Relaxed surfaces of Ba3Pd2Zn (Pnma)

Miller indices refer to the conventional cell with roughly a = 13.0 Å, b = 4.6 Å, c = 13.4 Å. A slab's termination, or an adsorbate's site, needn't be the most stable one. Unless it was free, the lattice is the bulk crystal's, which may come from another functional.

A (101) slab (12 Ba, 8 Pd and 4 Zn atoms), relaxed in r2SCAN with the first 10 atoms held:
24
Lattice="4.6004 0 0 0 18.4758 0 0 0 25.0824" pbc="T T F"
Ba 1.15 4.22 10.927
Pd 3.45 6.947 11.351
Ba 1.15 0.187 11.513
Ba 1.15 12.44 11.908
Zn 1.15 7.244 12.491
Zn 3.45 2.342 12.591
Ba 3.45 15.622 13.175
Ba 3.45 9.399 13.57
Pd 1.15 2.638 13.731
Ba 3.45 5.366 14.155
Ba 1.15 12.902 7.938
Ba 3.45 17.121 8.501
Ba 1.15 8.824 9.611
Pd 3.45 11.605 9.815
Zn 3.45 14.184 10.002
Pd 1.15 15.363 10.134
Pd 3.45 1.687 10.185
Pd 1.15 7.899 14.898
Pd 3.45 12.698 14.949
Zn 1.15 13.877 15.08
Pd 1.15 16.457 15.268
Ba 3.45 0.762 15.471
Ba 1.15 10.94 16.582
Ba 3.45 15.16 17.144

A (101) slab (12 Ba, 8 Pd and 4 Zn atoms), relaxed in r2SCAN with the first 12 atoms held:
24
Lattice="4.6004 0 0 0 18.4758 0 0 0 25.0824" pbc="T T F"
Ba 1.15 12.902 6.688
Ba 3.45 17.121 7.251
Ba 1.15 8.824 8.361
Pd 3.45 11.605 8.565
Zn 3.45 14.184 8.752
Pd 3.45 1.687 8.935
Pd 1.15 15.363 8.884
Ba 1.15 4.22 9.677
Pd 3.45 6.947 10.101
Ba 1.15 0.187 10.263
Ba 1.15 12.44 10.658
Zn 1.15 7.244 11.241
Zn 3.45 2.426 11.373
Ba 3.45 15.633 11.839
Ba 3.45 9.477 12.046
Pd 1.15 2.723 12.458
Ba 3.45 5.53 13.273
Pd 1.15 8.042 13.589
Pd 3.45 12.758 13.595
Zn 1.15 13.932 13.775
Pd 1.15 16.512 13.938
Ba 3.45 0.791 14.19
Ba 1.15 10.944 15.182
Ba 3.45 15.201 15.825

A (101) slab with O added as an adsorbate (24 Ba, 1 O, 16 Pd and 8 Zn atoms), relaxed in r2SCAN with the first 24 atoms held:
49
Lattice="9.2007 0 0 0 18.4758 0 0 0 25.0824" pbc="T T F"
Ba 1.15 12.902 6.688
Ba 5.75 12.902 6.688
Ba 3.45 17.121 7.251
Ba 8.051 17.121 7.251
Ba 1.15 8.824 8.361
Ba 5.75 8.824 8.361
Pd 3.45 11.605 8.565
Pd 8.051 11.605 8.565
Zn 3.45 14.184 8.752
Zn 8.051 14.184 8.752
Pd 3.45 1.687 8.935
Pd 8.051 1.687 8.935
Pd 1.15 15.363 8.884
Pd 5.75 15.363 8.884
Ba 1.15 4.22 9.677
Ba 5.75 4.22 9.677
Pd 3.45 6.947 10.101
Pd 8.051 6.947 10.101
Ba 1.15 0.187 10.263
Ba 5.75 0.187 10.263
Ba 1.15 12.44 10.658
Ba 5.75 12.44 10.658
Zn 1.15 7.244 11.241
Zn 5.75 7.244 11.241
Zn 3.45 2.431 11.364
Zn 8.05 2.376 11.408
Ba 3.45 15.656 11.805
Ba 8.05 15.664 11.855
Ba 8.05 9.462 12.031
Ba 3.45 9.465 12.259
Pd 1.157 2.714 12.464
Pd 5.743 2.714 12.464
Pd 8.051 12.853 13.208
Ba 3.451 5.501 13.266
Ba 8.051 5.506 13.287
Pd 1.083 7.96 13.61
Pd 5.817 7.959 13.61
Pd 3.451 12.888 13.589
Zn 1.155 13.966 13.711
Zn 5.746 13.966 13.71
Pd 1.193 16.522 13.917
Pd 5.706 16.523 13.916
Ba 3.452 0.763 14.147
Ba 8.051 0.603 14.24
Ba 0.868 11.047 15.448
Ba 6.03 11.045 15.449
Ba 3.451 15.278 15.787
Ba 8.05 14.482 16.069
O 8.049 12.049 16.271

A (101) slab with O added as an adsorbate (24 Ba, 1 O, 16 Pd and 8 Zn atoms), relaxed in r2SCAN with the first 24 atoms held:
49
Lattice="9.2007 0 0 0 18.4758 0 0 0 25.0824" pbc="T T F"
Ba 1.15 12.902 6.688
Ba 5.75 12.902 6.688
Ba 3.45 17.121 7.251
Ba 8.051 17.121 7.251
Ba 1.15 8.824 8.361
Ba 5.75 8.824 8.361
Pd 3.45 11.605 8.565
Pd 8.051 11.605 8.565
Zn 3.45 14.184 8.752
Zn 8.051 14.184 8.752
Pd 3.45 1.687 8.935
Pd 8.051 1.687 8.935
Pd 1.15 15.363 8.884
Pd 5.75 15.363 8.884
Ba 1.15 4.22 9.677
Ba 5.75 4.22 9.677
Pd 3.45 6.947 10.101
Pd 8.051 6.947 10.101
Ba 1.15 0.187 10.263
Ba 5.75 0.187 10.263
Ba 1.15 12.44 10.658
Ba 5.75 12.44 10.658
Zn 1.15 7.244 11.241
Zn 5.75 7.244 11.241
Zn 3.451 2.418 11.377
Zn 8.05 2.418 11.377
Ba 3.49 15.692 11.821
Ba 8.011 15.692 11.821
Ba 3.407 9.455 12.116
Ba 8.094 9.455 12.116
Pd 1.15 2.734 12.452
Pd 5.75 2.73 12.458
Ba 3.442 5.509 13.276
Ba 8.059 5.509 13.276
Pd 3.505 12.847 13.426
Pd 7.996 12.847 13.426
Pd 1.15 7.895 13.62
Pd 5.75 8.03 13.588
Zn 1.15 14.077 13.569
Pd 1.15 16.698 13.72
Pd 5.75 16.643 13.845
Zn 5.75 14.064 13.852
Ba 3.461 0.72 14.181
Ba 8.04 0.72 14.181
Ba 5.75 10.982 15.088
Ba 1.15 11.46 15.429
Ba 3.169 15.033 15.967
Ba 8.332 15.033 15.967
O 1.15 13.722 16.244

A (101) slab with O added as an adsorbate (24 Ba, 1 O, 16 Pd and 8 Zn atoms), relaxed in r2SCAN with the first 24 atoms held:
49
Lattice="9.2007 0 0 0 18.4758 0 0 0 25.0824" pbc="T T F"
Ba 1.15 12.902 6.688
Ba 5.75 12.902 6.688
Ba 3.45 17.121 7.251
Ba 8.051 17.121 7.251
Ba 1.15 8.824 8.361
Ba 5.75 8.824 8.361
Pd 3.45 11.605 8.565
Pd 8.051 11.605 8.565
Zn 3.45 14.184 8.752
Zn 8.051 14.184 8.752
Pd 3.45 1.687 8.935
Pd 8.051 1.687 8.935
Pd 1.15 15.363 8.884
Pd 5.75 15.363 8.884
Ba 1.15 4.22 9.677
Ba 5.75 4.22 9.677
Pd 3.45 6.947 10.101
Pd 8.051 6.947 10.101
Ba 1.15 0.187 10.263
Ba 5.75 0.187 10.263
Ba 1.15 12.44 10.658
Ba 5.75 12.44 10.658
Zn 1.15 7.244 11.241
Zn 5.75 7.244 11.241
Zn 3.456 2.435 11.363
Zn 8.045 2.435 11.363
Ba 3.454 15.735 11.815
Ba 8.047 15.735 11.815
Ba 3.339 9.474 12.052
Ba 8.162 9.474 12.052
O 1.15 10.64 12.329
Pd 1.15 2.728 12.44
Pd 5.75 2.757 12.477
Ba 3.466 5.492 13.295
Ba 8.035 5.492 13.295
Pd 5.75 8.046 13.586
Pd 1.15 7.586 13.68
Pd 3.489 13.066 13.65
Pd 8.012 13.066 13.65
Zn 1.15 14.192 13.795
Zn 5.75 14.164 13.772
Pd 1.15 16.741 13.938
Pd 5.75 16.731 13.899
Ba 3.463 0.874 14.212
Ba 8.038 0.874 14.212
Ba 1.15 11.021 14.706
Ba 5.75 11.122 15.12
Ba 3.46 15.389 15.842
Ba 8.041 15.389 15.842

A (101) slab with OH added as an adsorbate (24 Ba, 1 H, 1 O, 16 Pd and 8 Zn atoms), relaxed in r2SCAN with the first 24 atoms held:
50
Lattice="9.2007 0 0 0 18.4758 0 0 0 25.0824" pbc="T T F"
Ba 1.15 12.902 6.688
Ba 5.75 12.902 6.688
Ba 3.45 17.121 7.251
Ba 8.051 17.121 7.251
Ba 1.15 8.824 8.361
Ba 5.75 8.824 8.361
Pd 3.45 11.605 8.565
Pd 8.051 11.605 8.565
Zn 3.45 14.184 8.752
Zn 8.051 14.184 8.752
Pd 3.45 1.687 8.935
Pd 8.051 1.687 8.935
Pd 1.15 15.363 8.884
Pd 5.75 15.363 8.884
Ba 1.15 4.22 9.677
Ba 5.75 4.22 9.677
Pd 3.45 6.947 10.101
Pd 8.051 6.947 10.101
Ba 1.15 0.187 10.263
Ba 5.75 0.187 10.263
Ba 1.15 12.44 10.658
Ba 5.75 12.44 10.658
Zn 1.15 7.244 11.241
Zn 5.75 7.244 11.241
Zn 3.45 2.409 11.382
Zn 8.051 2.409 11.382
Ba 3.509 15.688 11.838
Ba 7.992 15.688 11.838
Ba 3.423 9.458 12.107
Ba 8.078 9.458 12.107
Pd 1.15 2.738 12.463
Pd 5.75 2.721 12.464
Ba 3.443 5.513 13.281
Ba 8.058 5.513 13.281
Pd 3.456 12.832 13.532
Pd 8.045 12.832 13.532
Zn 1.15 14.064 13.526
Pd 1.15 7.971 13.61
Pd 5.75 8.005 13.597
Pd 1.15 16.61 13.841
Zn 5.75 13.994 13.872
Pd 5.75 16.562 13.947
Ba 3.458 0.737 14.203
Ba 8.043 0.737 14.203
Ba 5.75 10.926 15.149
Ba 1.15 11.349 15.334
Ba 3.254 15.056 15.928
Ba 8.247 15.056 15.928
O 1.15 13.619 16.848
H 1.15 13.438 17.797

A (101) slab with OH added as an adsorbate (24 Ba, 1 H, 1 O, 16 Pd and 8 Zn atoms), relaxed in r2SCAN with the first 24 atoms held:
50
Lattice="9.2007 0 0 0 18.4758 0 0 0 25.0824" pbc="T T F"
Ba 1.15 12.902 6.688
Ba 5.75 12.902 6.688
Ba 3.45 17.121 7.251
Ba 8.051 17.121 7.251
Ba 1.15 8.824 8.361
Ba 5.75 8.824 8.361
Pd 3.45 11.605 8.565
Pd 8.051 11.605 8.565
Zn 3.45 14.184 8.752
Zn 8.051 14.184 8.752
Pd 3.45 1.687 8.935
Pd 8.051 1.687 8.935
Pd 1.15 15.363 8.884
Pd 5.75 15.363 8.884
Ba 1.15 4.22 9.677
Ba 5.75 4.22 9.677
Pd 3.45 6.947 10.101
Pd 8.051 6.947 10.101
Ba 1.15 0.187 10.263
Ba 5.75 0.187 10.263
Ba 1.15 12.44 10.658
Ba 5.75 12.44 10.658
Zn 1.15 7.244 11.241
Zn 5.75 7.244 11.241
Zn 3.45 2.384 11.403
Zn 8.051 2.431 11.369
Ba 8.051 15.661 11.809
Ba 3.45 15.682 11.856
Ba 3.45 9.464 12.001
Ba 8.051 9.468 12.166
Pd 1.145 2.723 12.466
Pd 5.756 2.723 12.466
Ba 3.45 5.529 13.286
Ba 8.051 5.518 13.274
Pd 3.45 12.817 13.295
Pd 1.2 8.017 13.598
Pd 5.7 8.017 13.598
Pd 8.051 12.823 13.594
Zn 1.136 13.968 13.715
Zn 5.764 13.968 13.715
Pd 1.137 16.517 13.949
Pd 5.764 16.517 13.949
Ba 3.45 0.659 14.244
Ba 8.051 0.764 14.16
Ba 1.345 11.04 15.284
Ba 5.556 11.04 15.284
Ba 8.051 15.243 15.799
Ba 3.45 14.722 15.947
O 3.45 12.04 16.629
H 3.45 11.87 17.58

A (101) slab (24 Ba, 16 Pd and 8 Zn atoms), relaxed in r2SCAN with the first 24 atoms held:
48
Lattice="9.2007 0 0 0 18.4758 0 0 0 25.0824" pbc="T T F"
Ba 1.15 12.902 6.688
Ba 5.75 12.902 6.688
Ba 3.45 17.121 7.251
Ba 8.051 17.121 7.251
Ba 1.15 8.824 8.361
Ba 5.75 8.824 8.361
Pd 3.45 11.605 8.565
Pd 8.051 11.605 8.565
Zn 3.45 14.184 8.752
Zn 8.051 14.184 8.752
Pd 3.45 1.687 8.935
Pd 8.051 1.687 8.935
Pd 1.15 15.363 8.884
Pd 5.75 15.363 8.884
Ba 1.15 4.22 9.677
Ba 5.75 4.22 9.677
Pd 3.45 6.947 10.101
Pd 8.051 6.947 10.101
Ba 1.15 0.187 10.263
Ba 5.75 0.187 10.263
Ba 1.15 12.44 10.658
Ba 5.75 12.44 10.658
Zn 1.15 7.244 11.241
Zn 5.75 7.244 11.241
Zn 3.45 2.415 11.377
Zn 8.051 2.42 11.375
Ba 3.45 15.632 11.853
Ba 8.051 15.63 11.853
Ba 3.45 9.473 12.056
Ba 8.051 9.471 12.056
Pd 1.15 2.728 12.464
Pd 5.751 2.728 12.464
Ba 3.45 5.525 13.282
Ba 8.051 5.529 13.283
Pd 1.155 8.025 13.593
Pd 5.746 8.025 13.593
Pd 3.45 12.732 13.616
Pd 8.051 12.728 13.621
Zn 1.15 13.916 13.785
Zn 5.751 13.916 13.785
Pd 1.148 16.494 13.946
Pd 5.752 16.494 13.946
Ba 3.45 0.77 14.193
Ba 8.051 0.776 14.19
Ba 1.15 10.92 15.204
Ba 5.75 10.92 15.204
Ba 3.45 15.178 15.838
Ba 8.051 15.183 15.836

A (101) slab with O2H added as an adsorbate (24 Ba, 1 H, 2 O, 16 Pd and 8 Zn atoms), relaxed in r2SCAN with the first 24 atoms held:
51
Lattice="9.2007 0 0 0 18.4758 0 0 0 25.0824" pbc="T T F"
Ba 1.15 12.902 6.688
Ba 5.75 12.902 6.688
Ba 3.45 17.121 7.251
Ba 8.051 17.121 7.251
Ba 1.15 8.824 8.361
Ba 5.75 8.824 8.361
Pd 3.45 11.605 8.565
Pd 8.051 11.605 8.565
Zn 3.45 14.184 8.752
Zn 8.051 14.184 8.752
Pd 3.45 1.687 8.935
Pd 8.051 1.687 8.935
Pd 1.15 15.363 8.884
Pd 5.75 15.363 8.884
Ba 1.15 4.22 9.677
Ba 5.75 4.22 9.677
Pd 3.45 6.947 10.101
Pd 8.051 6.947 10.101
Ba 1.15 0.187 10.263
Ba 5.75 0.187 10.263
Ba 1.15 12.44 10.658
Ba 5.75 12.44 10.658
Zn 1.15 7.244 11.241
Zn 5.75 7.244 11.241
Zn 3.45 2.422 11.374
Zn 8.051 2.417 11.373
Ba 3.443 15.608 11.861
Ba 8.042 15.614 11.869
Ba 8.045 9.467 12.045
Ba 3.459 9.468 12.115
Pd 1.15 2.722 12.466
Pd 5.751 2.721 12.466
Ba 3.455 5.521 13.286
Ba 8.056 5.509 13.267
Pd 3.431 12.824 13.538
Pd 8.042 12.829 13.48
Pd 1.133 7.998 13.598
Pd 5.797 7.971 13.605
Zn 1.135 13.916 13.816
Zn 5.739 13.906 13.817
Pd 1.139 16.495 13.998
Pd 5.746 16.487 13.998
Ba 3.453 0.771 14.184
Ba 8.051 0.781 14.195
Ba 0.985 10.853 15.322
Ba 5.84 10.863 15.403
Ba 3.438 15.214 15.845
Ba 8.038 15.227 15.858
H 7.533 8.541 16.188
O 8.054 10.379 16.473
O 7.322 9.182 16.899

A (101) slab (12 Ba, 8 Pd and 4 Zn atoms), relaxed in RPBE with the first 10 atoms held:
24
Lattice="4.6958 0 0 0 19.0089 0 0 0 25.1843" pbc="T T F"
Ba 1.174 4.31 10.922
Pd 3.522 7.052 11.369
Ba 1.174 0.221 11.526
Ba 1.174 12.736 11.97
Zn 3.522 2.41 12.607
Zn 1.174 7.36 12.577
Ba 3.522 16.043 13.214
Ba 3.522 9.549 13.658
Pd 1.174 2.718 13.816
Ba 3.522 5.461 14.262
Ba 1.174 13.209 7.916
Ba 3.522 17.427 8.504
Ba 1.174 9.044 9.658
Pd 3.522 11.802 9.791
Zn 3.522 14.442 10.024
Pd 3.522 1.728 10.131
Pd 1.174 15.697 10.161
Pd 3.522 13.082 15.023
Pd 1.174 8.042 15.053
Zn 1.174 14.337 15.16
Pd 1.174 16.977 15.394
Ba 3.522 0.726 15.527
Ba 1.174 11.353 16.681
Ba 3.522 15.571 17.268

A (101) slab (12 Ba, 8 Pd and 4 Zn atoms), relaxed in RPBE with the first 16 atoms held:
24
Lattice="4.6958 0 0 0 19.0089 0 0 0 25.1843" pbc="T T F"
Ba 1.174 13.209 6.666
Ba 3.522 17.427 7.254
Ba 1.174 9.044 8.408
Pd 3.522 11.802 8.541
Zn 3.522 14.442 8.774
Pd 3.522 1.728 8.881
Pd 1.174 15.697 8.911
Ba 1.174 4.31 9.672
Pd 3.522 7.052 10.119
Ba 1.174 0.221 10.276
Ba 1.174 12.736 10.72
Zn 1.174 7.36 11.327
Zn 3.522 2.41 11.357
Ba 3.522 16.043 11.964
Ba 3.522 9.549 12.408
Pd 1.174 2.718 12.566
Ba 3.522 5.502 13.311
Pd 3.522 13.071 13.75
Pd 1.174 8.022 13.82
Zn 1.174 14.329 13.904
Pd 1.174 16.972 14.134
Ba 3.522 0.732 14.271
Ba 1.174 11.351 15.427
Ba 3.522 15.565 16.013

A (101) slab with H added as an adsorbate (24 Ba, 1 H, 16 Pd and 8 Zn atoms), relaxed in RPBE with the first 32 atoms held:
49
Lattice="9.3917 0 0 0 19.0089 0 0 0 25.1843" pbc="T T F"
Ba 1.174 13.209 6.666
Ba 5.87 13.209 6.666
Ba 3.522 17.427 7.254
Ba 8.218 17.427 7.254
Ba 1.174 9.044 8.408
Ba 5.87 9.044 8.408
Pd 3.522 11.802 8.541
Pd 8.218 11.802 8.541
Zn 3.522 14.442 8.774
Zn 8.218 14.442 8.774
Pd 3.522 1.728 8.881
Pd 8.218 1.728 8.881
Pd 1.174 15.697 8.911
Pd 5.87 15.697 8.911
Ba 1.174 4.31 9.672
Ba 5.87 4.31 9.672
Pd 3.522 7.052 10.119
Pd 8.218 7.052 10.119
Ba 1.174 0.221 10.276
Ba 5.87 0.221 10.276
Ba 1.174 12.736 10.72
Ba 5.87 12.736 10.72
Zn 1.174 7.36 11.327
Zn 5.87 7.36 11.327
Zn 3.522 2.41 11.357
Zn 8.218 2.41 11.357
Ba 3.522 16.043 11.964
Ba 8.218 16.043 11.964
Ba 3.522 9.549 12.408
Ba 8.218 9.549 12.408
Pd 1.174 2.718 12.566
Pd 5.87 2.718 12.566
Ba 3.495 5.476 13.327
Ba 8.245 5.476 13.327
Pd 1.174 8.004 13.817
Pd 5.87 7.994 13.816
Pd 3.519 13.072 13.771
Pd 8.22 13.072 13.771
Zn 1.174 14.35 13.911
Zn 5.87 14.335 13.916
Pd 1.174 16.993 14.136
Pd 5.87 16.954 14.143
Ba 3.408 0.824 14.309
Ba 8.331 0.824 14.309
H 1.174 2.799 14.351
Ba 5.87 11.343 15.439
Ba 1.174 11.357 15.437
Ba 3.524 15.597 16.013
Ba 8.216 15.597 16.013

A (101) slab with H added as an adsorbate (24 Ba, 1 H, 16 Pd and 8 Zn atoms), relaxed in RPBE with the first 32 atoms held:
49
Lattice="9.3917 0 0 0 19.0089 0 0 0 25.1843" pbc="T T F"
Ba 1.174 13.209 6.666
Ba 5.87 13.209 6.666
Ba 3.522 17.427 7.254
Ba 8.218 17.427 7.254
Ba 1.174 9.044 8.408
Ba 5.87 9.044 8.408
Pd 3.522 11.802 8.541
Pd 8.218 11.802 8.541
Zn 3.522 14.442 8.774
Zn 8.218 14.442 8.774
Pd 3.522 1.728 8.881
Pd 8.218 1.728 8.881
Pd 1.174 15.697 8.911
Pd 5.87 15.697 8.911
Ba 1.174 4.31 9.672
Ba 5.87 4.31 9.672
Pd 3.522 7.052 10.119
Pd 8.218 7.052 10.119
Ba 1.174 0.221 10.276
Ba 5.87 0.221 10.276
Ba 1.174 12.736 10.72
Ba 5.87 12.736 10.72
Zn 1.174 7.36 11.327
Zn 5.87 7.36 11.327
Zn 3.522 2.41 11.357
Zn 8.218 2.41 11.357
Ba 3.522 16.043 11.964
Ba 8.218 16.043 11.964
Ba 3.522 9.549 12.408
Ba 8.218 9.549 12.408
Pd 1.174 2.718 12.566
Pd 5.87 2.718 12.566
Ba 3.525 5.498 13.311
Ba 8.214 5.498 13.311
Pd 1.174 8.011 13.816
Pd 5.87 8.001 13.819
Pd 3.51 13.065 13.751
Pd 8.229 13.065 13.751
Zn 5.87 14.323 13.904
Zn 1.174 14.387 13.901
Pd 5.87 16.954 14.151
Ba 3.45 0.692 14.312
Ba 8.29 0.692 14.312
Pd 1.174 17.031 14.425
Ba 5.87 11.349 15.447
Ba 1.174 11.367 15.441
H 1.174 18.372 15.531
Ba 3.534 15.568 16.033
Ba 8.206 15.568 16.033

A (101) slab with H added as an adsorbate (24 Ba, 1 H, 16 Pd and 8 Zn atoms), relaxed in RPBE with the first 32 atoms held:
49
Lattice="9.3917 0 0 0 19.0089 0 0 0 25.1843" pbc="T T F"
Ba 1.174 13.209 6.666
Ba 5.87 13.209 6.666
Ba 3.522 17.427 7.254
Ba 8.218 17.427 7.254
Ba 1.174 9.044 8.408
Ba 5.87 9.044 8.408
Pd 3.522 11.802 8.541
Pd 8.218 11.802 8.541
Zn 3.522 14.442 8.774
Zn 8.218 14.442 8.774
Pd 3.522 1.728 8.881
Pd 8.218 1.728 8.881
Pd 1.174 15.697 8.911
Pd 5.87 15.697 8.911
Ba 1.174 4.31 9.672
Ba 5.87 4.31 9.672
Pd 3.522 7.052 10.119
Pd 8.218 7.052 10.119
Ba 1.174 0.221 10.276
Ba 5.87 0.221 10.276
Ba 1.174 12.736 10.72
Ba 5.87 12.736 10.72
Zn 1.174 7.36 11.327
Zn 5.87 7.36 11.327
Zn 3.522 2.41 11.357
Zn 8.218 2.41 11.357
Ba 3.522 16.043 11.964
Ba 8.218 16.043 11.964
Ba 3.522 9.549 12.408
Ba 8.218 9.549 12.408
Pd 1.174 2.718 12.566
Pd 5.87 2.718 12.566
Ba 3.519 5.489 13.31
Ba 8.22 5.49 13.312
Pd 1.166 8.046 13.825
Pd 5.867 8.008 13.809
Pd 3.529 13.079 13.776
Pd 8.21 13.079 13.777
Zn 1.174 14.346 13.907
Zn 5.869 14.361 13.905
Pd 1.174 16.986 14.133
Pd 5.87 17.001 14.131
Ba 3.523 0.723 14.276
Ba 8.217 0.723 14.276
H 1.149 8.639 15.396
Ba 1.172 11.367 15.487
Ba 5.87 11.393 15.451
Ba 3.523 15.58 16.014
Ba 8.216 15.58 16.014
